Relaxed crystal structures

NaCH2ON5·2H2O (C2/c), relaxed in r2SCAN:
{"group": "C2/c", "cell": {"a": 8.49, "b": 22.71, "c": 7.176, "beta": 114.92}, "sites": [["Na", "4a", 0, 0, 0], ["Na", "4e", 0, 0.1676, 0.25], ["C", "8f", 0.03, 0.3051, 0.5254], ["O", "8f", 0.0011, 0.1072, 0.5161], ["O", "8f", 0.2052, 0.0017, 0.8521], ["O", "8f", 0.2271, 0.1716, 0.8693], ["N", "8f", 0.0142, 0.2452, 0.5207], ["N", "8f", 0.0474, 0.3975, 0.0287], ["N", "8f", 0.1067, 0.342, 0.0499], ["N", "8f", 0.1206, 0.3938, 0.5566], ["N", "8f", 0.1743, 0.3373, 0.5927], ["H", "8f", 0.0978, 0.1226, 0.9629], ["H", "8f", 0.0998, 0.121, 0.6384], ["H", "8f", 0.0996, 0.2311, 0.9788], ["H", "8f", 0.1163, 0.2246, 0.635], ["H", "8f", 0.2058, 0.468, 0.1055], ["H", "8f", 0.2323, 0.464, 0.6146]]}

NaCN2H (Pbcm), relaxed in r2SCAN:
{"group": "Pbcm", "cell": {"a": 3.461, "b": 10.395, "c": 6.424}, "sites": [["Na", "4c", 0.2326, 0.25, 0], ["C", "4d", 0.1964, 0.5494, 0.25], ["N", "4d", 0.119, 0.4299, 0.25], ["N", "4d", 0.2946, 0.6593, 0.25], ["H", "4d", 0.1712, 0.9133, 0.25]]}

NaCN2H (Pbcm), relaxed in PBE0:
{"group": "Pbcm", "cell": {"a": 3.533, "b": 10.379, "c": 6.543}, "sites": [["Na", "4c", 0.2458, 0.25, 0], ["C", "4d", 0.1997, 0.5478, 0.25], ["N", "4d", 0.1237, 0.4282, 0.25], ["N", "4d", 0.2927, 0.6575, 0.25], ["H", "4d", 0.16, 0.9121, 0.25]]}

C5N6 (P3221), relaxed in r2SCAN:
{"group": "P3_221", "cell": {"a": 8.241, "c": 16.864}, "sites": [["C", "6c", 0.0186, 0.3024, 0.1705], ["C", "6c", 0.0493, 0.8038, 0.1167], ["C", "6c", 0.1022, 0.8191, 0.4964], ["C", "6c", 0.1164, 0.3517, 0.4348], ["C", "6c", 0.1577, 0.4235, 0.066], ["N", "6c", 0.0065, 0.3943, 0.1074], ["N", "6c", 0.0927, 0.7311, 0.4283], ["N", "6c", 0.1214, 0.2931, 0.7391], ["N", "6c", 0.1776, 0.7729, 0.7181], ["N", "6c", 0.1958, 0.5121, 0.995], ["N", "6c", 0.225, 0.5812, 0.9364]]}

C6N16 (P63/m), relaxed in r2SCAN:
{"group": "P6_3/m", "cell": {"a": 10.481, "c": 5.989}, "sites": [["C", "6h", 0.066, 0.4425, 0.25], ["C", "6h", 0.2125, 0.6891, 0.25], ["N", "2c", "1/3", "2/3", 0.25], ["N", "6h", 0.0768, 0.5744, 0.25], ["N", "6h", 0.1745, 0.4105, 0.25], ["N", "6h", 0.2037, 0.1206, 0.25], ["N", "6h", 0.2925, 0.0909, 0.25], ["N", "6h", 0.4045, 0.0779, 0.25]]}

C4H4N8 (P21/c), relaxed in r2SCAN:
{"group": "P2_1/c", "cell": {"a": 4.971, "b": 6.476, "c": 11.396, "beta": 113.62}, "sites": [["C", "4e", 0.1969, 0.1668, 0.4457], ["C", "4e", 0.2648, 0.6782, 0.1875], ["H", "4e", 0.4055, 0.2071, 0.5206], ["H", "4e", 0.4866, 0.7356, 0.2343], ["N", "4e", 0.0531, 0.7155, 0.5906], ["N", "4e", 0.1096, 0.5322, 0.5462], ["N", "4e", 0.1396, 0.0004, 0.376], ["N", "4e", 0.1553, 0.5071, 0.209]]}

C4H4N8 (P21/c), relaxed in r2SCAN:
{"group": "P2_1/c", "cell": {"a": 3.666, "b": 9.886, "c": 10.907, "beta": 117.77}, "sites": [["N", "4e", -0.0042, 0.0636, 0.9942], ["C", "4e", 0.0039, 0.1305, 0.1066], ["N", "4e", -0.0034, 0.2652, 0.1049], ["N", "4e", 0.0209, 0.0748, 0.2233], ["N", "4e", 0.011, 0.2955, 0.2264], ["C", "4e", 0.0248, 0.1819, 0.2963], ["H", "4e", 0.001, 0.3966, 0.2524], ["H", "4e", 0.036, 0.182, 0.3971]]}
